Relaxed structures from a DFT study of gaseous SiH2Cl2; name: dichlorosilane (DCS)

They can include metastable forms and fragments. An ion may have rearranged or come apart. Learned potentials proposed many of the starting structures.

The cation of SiH2Cl2 (2 Cl, 2 H and 1 Si atoms, charge +1, doublet), relaxed in ωB97X-D3(BJ):
5
pbc="F F F"
Si 0.328 0.129 -0.093
H 1.317 -0.791 -0.652
H 0.617 1.547 0.111
Cl -0.685 -0.708 1.532
Cl -1.577 -0.177 -0.898

The anion of SiH2Cl2 (2 Cl, 2 H and 1 Si atoms, charge -1, doublet), relaxed in ωB97X-D3(BJ):
5
pbc="F F F"
Si -0.199 -0.071 0.071
H 0.843 -0.912 -0.581
H 0.308 1.325 0.176
Cl 0.414 -0.647 2.21
Cl -1.366 0.305 -1.875
